Relaxed structures from a DFT study of BuPO3H2 adsorbed on amorphous SiO2 with 2.1 OSiMe3 and 2.1 OH per nm²

They can include metastable forms and reference structures, such as a clean host or a free molecule. Learned potentials proposed many of the starting structures, and made any amorphous part.

A slab (C13H47O63PSi32), relaxed in r2SCAN+rVV10 with the first 34 atoms held:
156
Lattice="12.0481 0 0 -0.1842 12.0409 0 0 0 38" pbc="T T F"
H 6.495 8.504 5
H 1.397 2.37 5.221
H 5.891 4.253 5.189
H 11.44 11.547 5.236
O 0.269 11.591 5.618
O 0.771 2.226 5.933
O 8.161 3.645 6.092
H 10.633 4.226 6.212
Si 6.606 3.958 6.436
Si 6.571 8.685 6.449
Si 0.771 0.764 6.654
O 7.192 10.182 6.744
H 2.94 4.14 6.884
Si 9.444 3.98 7.027
O 5.941 2.668 7.147
O 7.549 7.546 7.092
O 5.076 8.57 7.086
O 2.237 0.405 7.21
O 6.488 5.182 7.481
O 9.145 0.083 7.704
O 11.695 0.874 7.784
O 9.067 5.368 7.81
O 3.884 10.753 7.875
O 9.703 2.679 7.951
Si 7.654 6.183 7.968
Si 7.948 10.878 8
Si 3.326 0.06 8.346
Si 10.2 1.178 8.301
Si 4.285 9.267 8.312
O 8.806 9.659 8.647
O 2.967 8.441 8.835
O 6.863 11.426 9.101
O 5.329 9.28 9.562
O 2.308 11.819 9.685
Si 3.007 4.291 8.328
O 2.99 5.886 8.466
O 4.471 1.167 8.663
Si 5.361 2.52 8.665
O 4.378 3.75 8.986
O 1.8 3.574 9.141
O 7.342 6.423 9.54
Si 2.846 7.023 9.571
O 6.532 2.651 9.795
O 10.321 1.079 9.907
Si 9.198 9.487 10.213
O 1.393 6.812 10.27
O 11.736 3.237 10.546
O 10.682 10.028 10.469
O 4.124 7.023 10.579
Si 1.302 3.292 10.659
O 9.015 7.976 10.731
Si 7.092 11.476 10.714
O 9.052 3.167 10.774
Si 10.454 2.337 10.93
Si 4.953 8.399 10.913
Si 7.602 2.46 10.998
Si 7.669 7.096 10.968
Si 2.005 0.286 11.135
O 7.88 0.875 11.086
O 8.191 10.378 11.095
O 1.985 1.921 11.222
O 0.308 11.843 11.331
O 6.402 7.987 11.479
O 1.684 4.573 11.616
Si 1.126 6.102 11.702
O 5.848 11.232 11.719
O 3.933 9.255 11.823
Si 11.411 10.628 11.776
O 7.973 6.057 12.17
O 11.654 6.127 12.274
O 0.246 9.372 12.297
O 2.712 11.595 12.276
O 10.725 1.827 12.429
O 7.137 2.865 12.507
O 1.893 7.133 12.734
O 10.376 11.255 12.869
Si 3.346 10.25 12.951
Si 1.1 8.471 13.327
Si 5.933 11.282 13.372
Si 10.269 0.703 13.504
Si 8.173 6.459 13.742
O 6.15 0.793 13.81
O 8.725 1.056 13.817
Si 7.338 1.876 13.796
Si 11.314 6.408 13.862
O 2.258 9.45 13.869
H 7.4 9.598 13.924
O 4.527 10.715 13.931
O 7.205 10.553 14.002
O 9.743 6.597 14.057
O 7.485 7.87 14.118
H 6.48 7.827 14.156
H 2.545 6.543 14.331
O 4.929 7.676 14.282
O 0.022 7.797 14.332
H 7.601 4.392 14.733
O 11.886 5.191 14.728
O 7.479 5.363 14.722
H 1.529 11.893 14.699
O 11.094 0.862 14.87
O 7.199 2.778 15.136
H 10.773 9.756 15.146
H 5.942 5.412 15.186
O 2.819 6.6 15.269
P 4.368 6.871 15.401
O 4.999 5.435 15.514
H 4.418 1.225 15.735
H 4.255 2.986 15.752
C 1.318 11.833 15.769
H 1.328 2.851 15.922
H 10.204 3.021 16.108
C 10.645 10.314 16.073
H 1.755 10.904 16.137
Si 11.534 11.948 16.082
H 2.026 0.621 16.249
H 9.571 10.473 16.213
C 4.643 2.128 16.304
H 2.269 4.29 16.318
Si 11.923 4.793 16.344
H 4.238 9.649 16.316
H 6.856 11.945 16.411
H 9.485 4.594 16.493
Si 6.467 2.318 16.593
C 1.372 3.725 16.575
C 10.32 3.924 16.712
H 11 9.68 16.89
C 4.54 7.629 17.01
H 2.811 8.912 17.022
C 7.251 0.712 17.117
H 0.882 6.926 17.084
C 3.897 9.009 17.135
H 8.336 0.816 17.183
H 11.167 7.002 17.178
H 5.62 7.692 17.186
H 4.105 2.08 17.255
C -0.013 6.359 17.35
H 6.44 4.627 17.483
H 1.479 3.376 17.605
C 11.437 0.728 17.73
H 11.89 1.718 17.772
H 10.251 3.636 17.764
C 6.809 3.66 17.83
H 4.139 6.932 17.754
H 3.905 11.703 17.826
H 10.38 0.825 17.982
H 6.882 0.405 18.099
H 7.871 3.753 18.052
H 0.025 6.133 18.419
H 11.905 0.117 18.508
C 4.223 9.662 18.474
H 5.311 9.75 18.568
H 2.494 10.968 18.579
C 3.583 11.034 18.627
H 6.29 3.425 18.763
H 3.897 9.005 19.288
H 3.847 11.495 19.581

A slab (C13H47O63PSi32), relaxed in r2SCAN+rVV10 with the first 34 atoms held:
156
Lattice="12.0481 0 0 -0.1842 12.0409 0 0 0 38" pbc="T T F"
H 6.495 8.504 5
H 1.397 2.37 5.221
H 5.891 4.253 5.189
H 11.44 11.547 5.236
O 0.269 11.591 5.618
O 0.771 2.226 5.933
O 8.161 3.645 6.092
H 10.633 4.226 6.212
Si 6.606 3.958 6.436
Si 6.571 8.685 6.449
Si 0.771 0.764 6.654
O 7.192 10.182 6.744
H 2.94 4.14 6.884
Si 9.444 3.98 7.027
O 5.941 2.668 7.147
O 7.549 7.546 7.092
O 5.076 8.57 7.086
O 2.237 0.405 7.21
O 6.488 5.182 7.481
O 9.145 0.083 7.704
O 11.695 0.874 7.784
O 9.067 5.368 7.81
O 3.884 10.753 7.875
O 9.703 2.679 7.951
Si 7.654 6.183 7.968
Si 7.948 10.878 8
Si 3.326 0.06 8.346
Si 10.2 1.178 8.301
Si 4.285 9.267 8.312
O 8.806 9.659 8.647
O 2.967 8.441 8.835
O 6.863 11.426 9.101
O 5.329 9.28 9.562
O 2.308 11.819 9.685
Si 3.013 4.299 8.333
O 3.021 5.895 8.467
O 4.475 1.161 8.661
Si 5.365 2.515 8.667
O 4.381 3.743 8.989
O 1.802 3.611 9.166
O 7.31 6.46 9.518
Si 2.853 7.023 9.579
O 6.536 2.624 9.801
O 10.337 1.094 9.903
Si 9.182 9.47 10.216
O 1.413 6.795 10.288
O 10.666 10.012 10.453
O 11.732 3.259 10.563
O 4.133 7.035 10.589
Si 1.297 3.321 10.682
O 8.999 7.967 10.747
Si 7.095 11.502 10.697
O 9.049 3.168 10.801
Si 10.458 2.345 10.941
Si 4.976 8.396 10.922
O 7.957 0.863 11.05
Si 7.608 2.442 11.008
Si 7.67 7.057 10.969
Si 1.997 0.301 11.128
O 8.143 10.348 11.112
O 1.978 1.934 11.22
O 0.298 11.852 11.31
O 6.41 7.948 11.528
O 1.671 4.584 11.661
Si 1.145 6.131 11.75
Si 11.432 10.608 11.741
O 5.825 11.356 11.691
O 3.999 9.262 11.874
O 8 5.909 12.034
O 0.323 9.387 12.228
O 11.666 6.19 12.301
O 2.717 11.607 12.259
O 10.749 1.791 12.421
O 7.085 2.764 12.51
O 1.915 7.173 12.751
O 10.352 11.197 12.816
Si 3.347 10.277 12.956
H 7.825 10.18 13.153
Si 1.132 8.499 13.319
Si 5.895 11.335 13.334
Si 10.297 0.651 13.468
Si 8.451 5.807 13.594
O 8.741 0.962 13.79
Si 7.388 1.855 13.839
O 7.127 10.37 13.795
O 6.187 0.777 13.931
O 9.08 4.351 13.904
Si 11.244 6.568 13.854
O 9.66 6.878 13.862
O 2.265 9.501 13.889
O 4.523 10.765 13.937
O -0.003 7.932 14.323
H 5.673 7.277 14.396
O 7.139 6.153 14.468
H 8.638 3.881 14.629
O 11.165 0.727 14.812
O 11.698 5.386 14.818
O 5.123 7.944 14.859
H 1.943 3.387 15.046
O 7.369 2.746 15.18
H 4.347 3.239 15.18
H 6.926 9.747 15.336
H 10.292 9.736 15.31
H 7.129 6.37 15.442
H 0.439 2.564 15.452
H 5.08 4.788 15.63
C 1.185 3.268 15.823
H 1.15 10.78 15.774
H 2.444 6.274 15.862
H 8.929 10.714 15.874
C 4.841 3.785 15.988
C 9.957 10.417 16.096
Si 0.407 4.908 16.204
O 6.551 9.557 16.225
Si 11.046 11.915 16.244
P 5.721 8.218 16.309
H 5.342 0.634 16.485
Si 6.376 2.896 16.532
H 1.602 0.284 16.586
C 0.77 11.446 16.551
H 1.672 2.83 16.698
C 1.703 6.166 16.659
H 3.73 9.388 16.71
H 4.127 3.881 16.809
H 1.262 7.149 16.845
O 6.513 7.059 16.809
H 9.93 9.854 17.033
C 5.983 1.189 17.172
H 10.347 4.115 17.197
H 6.889 0.597 17.332
H 9.592 1.371 17.311
C 4.319 8.682 17.306
H 7.641 4.842 17.409
H 3.707 7.788 17.449
C 11.139 4.796 17.515
H 0.86 10.922 17.507
C 10.588 1.004 17.576
H 2.233 5.858 17.565
H 11.236 1.87 17.718
H 10.682 5.773 17.689
C 7.346 3.86 17.784
H 5.465 1.26 18.133
H 8.239 3.32 18.106
H 10.506 0.483 18.533
H 11.524 4.434 18.472
H 5.344 10.174 18.478
C 4.713 9.297 18.65
H 6.731 4.038 18.67
H 2.902 10.421 18.888
H 5.317 8.582 19.217
C 3.491 9.702 19.466
H 2.849 8.826 19.613
H 4.475 11.199 20.686
C 3.863 10.303 20.814
H 4.438 9.594 21.414
H 2.976 10.582 21.386

A slab (C13H47O63PSi32), relaxed in r2SCAN+rVV10 with the first 34 atoms held:
156
Lattice="12.0481 0 0 -0.1842 12.0409 0 0 0 38" pbc="T T F"
H 6.495 8.504 5
H 1.397 2.37 5.221
H 5.891 4.253 5.189
H 11.44 11.547 5.236
O 0.269 11.591 5.618
O 0.771 2.226 5.933
O 8.161 3.645 6.092
H 10.633 4.226 6.212
Si 6.606 3.958 6.436
Si 6.571 8.685 6.449
Si 0.771 0.764 6.654
O 7.192 10.182 6.744
H 2.94 4.14 6.884
Si 9.444 3.98 7.027
O 5.941 2.668 7.147
O 7.549 7.546 7.092
O 5.076 8.57 7.086
O 2.237 0.405 7.21
O 6.488 5.182 7.481
O 9.145 0.083 7.704
O 11.695 0.874 7.784
O 9.067 5.368 7.81
O 3.884 10.753 7.875
O 9.703 2.679 7.951
Si 7.654 6.183 7.968
Si 7.948 10.878 8
Si 3.326 0.06 8.346
Si 10.2 1.178 8.301
Si 4.285 9.267 8.312
O 8.806 9.659 8.647
O 2.967 8.441 8.835
O 6.863 11.426 9.101
O 5.329 9.28 9.562
O 2.308 11.819 9.685
Si 3.01 4.293 8.33
O 3.008 5.891 8.449
O 4.473 1.163 8.661
Si 5.367 2.515 8.671
O 4.382 3.746 8.988
O 1.801 3.597 9.158
O 7.328 6.426 9.539
Si 2.848 7.015 9.566
O 6.531 2.621 9.814
O 10.331 1.086 9.907
Si 9.206 9.471 10.209
O 1.407 6.784 10.273
O 10.691 9.999 10.477
O 11.731 3.247 10.563
O 4.143 7.013 10.561
Si 1.298 3.313 10.677
O 8.999 7.966 10.731
Si 7.087 11.479 10.701
O 9.043 3.156 10.802
Si 10.455 2.337 10.945
Si 4.957 8.39 10.898
Si 7.6 2.432 11.026
Si 7.655 7.082 10.975
Si 2.009 0.294 11.136
O 7.918 0.85 11.087
O 8.184 10.364 11.095
O 1.973 1.925 11.219
O 0.325 11.817 11.361
O 6.401 7.998 11.497
O 1.687 4.577 11.646
Si 1.162 6.124 11.743
O 5.836 11.248 11.696
O 3.933 9.24 11.811
Si 11.416 10.602 11.791
O 7.924 6.054 12.182
O 11.698 6.163 12.329
O 0.252 9.365 12.339
O 2.763 11.628 12.265
O 10.732 1.807 12.437
O 7.117 2.781 12.537
O 1.95 7.182 12.71
O 10.32 11.233 12.825
Si 3.356 10.265 12.914
H 7.917 10.189 13.037
Si 1.154 8.468 13.348
Si 5.979 11.197 13.353
Si 10.296 0.681 13.513
O 7.206 10.187 13.697
O 6.229 0.67 13.849
Si 8.253 6.387 13.756
O 9.724 7.074 13.812
O 8.76 1.04 13.888
Si 7.344 1.827 13.857
Si 11.242 6.554 13.869
O 2.291 9.492 13.871
O 4.578 10.612 13.912
H 7.108 8.336 14.004
O 7.183 7.445 14.392
O 0.117 7.815 14.398
H 7.708 4.346 14.741
O 8.338 5.079 14.658
O 11.2 0.738 14.832
O 11.477 5.298 14.819
O 7.099 2.757 15.146
H 4.028 2.189 15.217
H 10.422 9.672 15.179
H 4.359 9.62 15.518
H 1.307 10.872 15.591
H 0.673 2.684 15.677
H 1.95 3.896 15.835
H 9.04 10.576 15.827
H 5.266 5.08 15.873
C 10.089 10.312 15.998
H 4.734 0.796 16.053
C 4.519 1.863 16.137
H 7.071 8.039 16.101
Si 11.143 11.83 16.208
C 1.031 3.515 16.289
O 4.604 9.081 16.288
O 6.371 10.925 16.306
Si 11.802 4.863 16.389
C 0.898 11.435 16.432
H 1.673 0.307 16.541
Si 6.076 2.814 16.488
H 9.771 3.475 16.58
C 5.731 4.622 16.751
H 1.357 6.702 16.865
H 10.117 9.711 16.913
H 3.81 2.008 16.958
H 6.643 5.182 16.97
O 6.942 8.466 16.977
P 5.925 9.675 16.961
C 10.211 4.29 17.159
H 9.485 5.106 17.18
H 1.287 3.126 17.277
C 0.424 6.341 17.305
H 11.761 7.17 17.298
H 1.045 10.83 17.331
H 9.678 1.079 17.524
H 5.046 4.761 17.592
C 10.717 0.775 17.66
H 7.22 1.019 17.704
H 11.316 1.672 17.823
C 6.987 2.066 17.921
H 7.915 2.602 18.132
H 10.366 3.94 18.182
H 0.624 6.082 18.349
H 3.59 10.767 18.296
H 4.896 11.921 18.463
H 10.767 0.167 18.567
C 5.511 9.873 18.691
H 6.372 2.094 18.824
C 4.489 10.994 18.879
H 5.132 8.919 19.068
H 6.439 10.093 19.228
H 2.365 0.093 19.916
H 3.683 1.248 20.102
C 4.101 11.22 20.334
C 3.274 0.308 20.483
H 3.689 10.294 20.75
H 5 11.446 20.919
H 2.99 0.465 21.524

A slab (C13H47O63PSi32), relaxed in r2SCAN+rVV10 with the first 34 atoms held:
156
Lattice="12.0481 0 0 -0.1842 12.0409 0 0 0 38" pbc="T T F"
H 6.495 8.504 5
H 1.397 2.37 5.221
H 5.891 4.253 5.189
H 11.44 11.547 5.236
O 0.269 11.591 5.618
O 0.771 2.226 5.933
O 8.161 3.645 6.092
H 10.633 4.226 6.212
Si 6.606 3.958 6.436
Si 6.571 8.685 6.449
Si 0.771 0.764 6.654
O 7.192 10.182 6.744
H 2.94 4.14 6.884
Si 9.444 3.98 7.027
O 5.941 2.668 7.147
O 7.549 7.546 7.092
O 5.076 8.57 7.086
O 2.237 0.405 7.21
O 6.488 5.182 7.481
O 9.145 0.083 7.704
O 11.695 0.874 7.784
O 9.067 5.368 7.81
O 3.884 10.753 7.875
O 9.703 2.679 7.951
Si 7.654 6.183 7.968
Si 7.948 10.878 8
Si 3.326 0.06 8.346
Si 10.2 1.178 8.301
Si 4.285 9.267 8.312
O 8.806 9.659 8.647
O 2.967 8.441 8.835
O 6.863 11.426 9.101
O 5.329 9.28 9.562
O 2.308 11.819 9.685
Si 3.014 4.299 8.333
O 3.023 5.895 8.466
O 4.473 1.162 8.659
Si 5.365 2.515 8.667
O 4.381 3.744 8.989
O 1.803 3.612 9.167
O 7.298 6.475 9.508
Si 2.853 7.024 9.577
O 6.532 2.622 9.8
O 10.337 1.089 9.904
Si 9.173 9.475 10.22
O 1.407 6.796 10.278
O 10.656 10.015 10.471
O 11.727 3.261 10.552
O 4.129 7.037 10.592
Si 1.291 3.318 10.678
Si 7.089 11.511 10.699
O 9.044 3.168 10.769
O 8.995 7.969 10.751
Si 10.45 2.35 10.931
Si 4.981 8.394 10.925
Si 7.603 2.453 11.011
Si 7.672 7.049 10.961
Si 1.993 0.296 11.129
O 7.946 0.872 11.065
O 8.133 10.352 11.112
O 1.969 1.931 11.22
O 0.294 11.848 11.319
O 6.41 7.928 11.534
O 1.656 4.585 11.661
Si 1.133 6.133 11.736
O 5.815 11.362 11.688
Si 11.409 10.623 11.761
O 4.006 9.263 11.876
O 8.024 5.86 11.97
O 11.651 6.193 12.289
O 0.281 9.398 12.28
O 2.71 11.599 12.261
O 10.745 1.809 12.417
O 7.094 2.818 12.504
O 1.896 7.175 12.742
O 10.325 11.226 12.823
Si 3.354 10.275 12.959
H 7.834 10.251 13.185
Si 1.119 8.496 13.331
Si 5.894 11.384 13.332
Si 10.275 0.684 13.475
Si 8.498 5.646 13.508
O 9.225 4.196 13.642
O 8.731 1.018 13.811
Si 11.225 6.551 13.844
O 7.122 10.423 13.818
O 6.184 0.833 13.894
Si 7.385 1.936 13.861
O 9.628 6.779 13.888
O 2.271 9.485 13.887
O 4.528 10.782 13.937
H 5.684 7.064 14.11
H 10.026 4.174 14.181
O 7.141 5.829 14.35
O -0.011 7.892 14.335
O 5.164 7.745 14.581
H 1.976 3.354 14.707
O 11.164 0.764 14.806
O 11.626 5.314 14.791
O 7.294 2.789 15.204
H 7.054 9.417 15.16
H 0.514 2.539 15.266
H 7.036 5.887 15.326
H 10.253 9.782 15.345
H 2.524 6.29 15.356
C 1.3 3.237 15.559
H 4.273 2.831 15.667
H 1.151 10.753 15.695
O 7.031 8.824 15.946
H 8.93 10.794 15.93
Si 0.594 4.878 16.047
P 5.755 7.901 16.055
C 9.957 10.48 16.132
H 4.848 4.438 16.165
H 4.241 9.694 16.249
Si 11.09 11.949 16.235
C 1.929 6.155 16.264
H 1.664 0.273 16.445
H 1.872 2.791 16.375
C 4.804 3.383 16.445
H 1.508 7.122 16.546
C 0.816 11.446 16.468
H 5.755 0.334 16.57
Si 6.513 2.698 16.672
O 6.125 6.612 16.692
C 4.492 8.845 16.894
H 3.601 8.216 16.96
H 2.616 5.838 17.054
H 9.94 9.922 17.072
H 7.412 0.424 17.178
C 6.432 0.907 17.208
H 9.75 1.477 17.368
H 4.224 3.307 17.369
H 10.706 4.141 17.398
H 0.948 10.951 17.435
C 10.733 1.057 17.594
H 7.559 4.748 17.566
C 11.565 4.796 17.56
H 11.432 1.886 17.717
H 11.178 5.787 17.809
C 7.497 3.705 17.882
H 8.507 3.313 18.018
H 6.063 0.834 18.235
H 5.857 9.905 18.183
C 4.935 9.323 18.277
H 3.637 11.032 18.315
H 0.061 4.423 18.431
H 10.661 0.535 18.551
H 7.007 3.697 18.86
H 5.175 8.458 18.905
H 2.942 9.595 19.038
C 3.869 10.174 18.956
C 4.303 10.656 20.333
H 5.218 11.25 20.267
H 3.537 11.275 20.804
H 4.506 9.813 20.996

A slab (C9H36O60Si32), relaxed in r2SCAN+rVV10 with the first 34 atoms held:
137
Lattice="12.0481 0 0 -0.1842 12.0409 0 0 0 31" pbc="T T F"
H 6.495 8.504 5
H 1.397 2.37 5.221
H 5.891 4.253 5.189
H 11.44 11.547 5.236
O 0.269 11.591 5.618
O 0.771 2.226 5.933
O 8.161 3.645 6.092
H 10.633 4.226 6.212
Si 6.606 3.958 6.436
Si 6.571 8.685 6.449
Si 0.771 0.764 6.654
O 7.192 10.182 6.744
H 2.94 4.14 6.884
Si 9.444 3.98 7.027
O 5.941 2.668 7.147
O 7.549 7.546 7.092
O 5.076 8.57 7.086
O 2.237 0.405 7.21
O 6.488 5.182 7.481
O 9.145 0.083 7.704
O 11.695 0.874 7.784
O 9.067 5.368 7.81
O 3.884 10.753 7.875
O 9.703 2.679 7.951
Si 7.654 6.183 7.968
Si 7.948 10.878 8
Si 3.326 0.06 8.346
Si 10.2 1.178 8.301
Si 4.285 9.267 8.312
O 8.806 9.659 8.647
O 2.967 8.441 8.835
O 6.863 11.426 9.101
O 5.329 9.28 9.562
O 2.308 11.819 9.685
Si 3.014 4.292 8.327
O 3.012 5.889 8.442
O 4.47 1.165 8.661
Si 5.362 2.517 8.662
O 4.384 3.748 8.989
O 1.81 3.584 9.151
O 7.334 6.41 9.543
Si 2.84 7.013 9.557
O 6.543 2.634 9.778
O 10.332 1.084 9.907
O 1.389 6.77 10.243
Si 9.2 9.478 10.216
O 11.741 3.247 10.547
O 10.687 9.999 10.508
O 4.122 7.017 10.566
Si 1.306 3.3 10.668
O 9.002 7.964 10.722
Si 7.1 11.479 10.712
O 9.055 3.171 10.767
Si 10.46 2.346 10.93
Si 4.951 8.39 10.896
Si 7.609 2.455 10.984
Si 7.66 7.086 10.969
Si 2.006 0.278 11.141
O 7.904 0.872 11.087
O 8.183 10.365 11.091
O 1.971 1.913 11.223
O 0.323 11.804 11.367
O 6.389 7.976 11.482
O 1.697 4.571 11.631
Si 1.157 6.113 11.714
O 5.851 11.254 11.716
O 3.963 9.235 11.848
Si 11.393 10.615 11.825
O 7.939 6.073 12.199
O 11.694 6.132 12.312
O 2.747 11.601 12.271
O 10.723 1.841 12.432
O 0.197 9.371 12.421
O 7.108 2.87 12.473
O 1.94 7.183 12.668
Si 3.369 10.259 12.95
O 10.325 11.285 12.859
Si 1.149 8.448 13.356
Si 5.956 11.303 13.367
Si 10.249 0.731 13.511
O 6.151 0.807 13.817
Si 7.309 1.925 13.794
Si 8.21 6.522 13.75
O 8.719 1.142 13.856
Si 11.268 6.479 13.864
O 9.747 6.986 13.882
O 2.3 9.454 13.877
H 7.399 9.623 13.911
O 4.573 10.677 13.929
O 7.248 10.585 13.976
O 7.386 7.888 14.148
O 0.158 7.719 14.412
H 6.469 7.739 14.394
H 7.567 4.479 14.72
O 11.488 5.183 14.77
O 7.783 5.423 14.822
O 11.099 0.845 14.867
H 1.518 11.625 14.909
O 7.086 2.879 15.079
H 10.76 9.706 15.056
H 4.043 2.798 15.311
H 4.406 1.124 15.725
H 1.069 2.878 15.829
C 10.527 10.258 15.965
H 9.444 10.418 15.98
C 1.218 11.754 15.95
C 4.468 2.152 16.084
Si 11.418 11.886 16.101
H 9.99 2.891 16.203
H 1.988 4.332 16.224
H 1.88 0.625 16.316
Si 11.613 4.75 16.369
Si 6.21 2.646 16.501
C 1.116 3.736 16.504
H 1.624 10.912 16.515
H 9.209 4.428 16.595
C 10.078 3.801 16.8
H 5.746 5.054 16.8
H 10.781 9.617 16.813
H 7.208 0.413 16.859
H 3.834 2.244 16.97
H 0.547 6.898 17.143
H 10.835 6.925 17.253
C 6.206 4.269 17.403
C 11.72 6.299 17.401
C 7.082 1.316 17.463
H 1.28 3.363 17.518
C 11.177 0.617 17.74
H 7.21 4.602 17.669
H 8.071 1.656 17.775
H 10.099 0.716 17.878
H 11.63 1.601 17.859
H 10.06 3.519 17.856
H 5.626 4.171 18.325
H 6.521 1.041 18.359
H 11.776 6.054 18.465
H 11.371 12.017 18.541
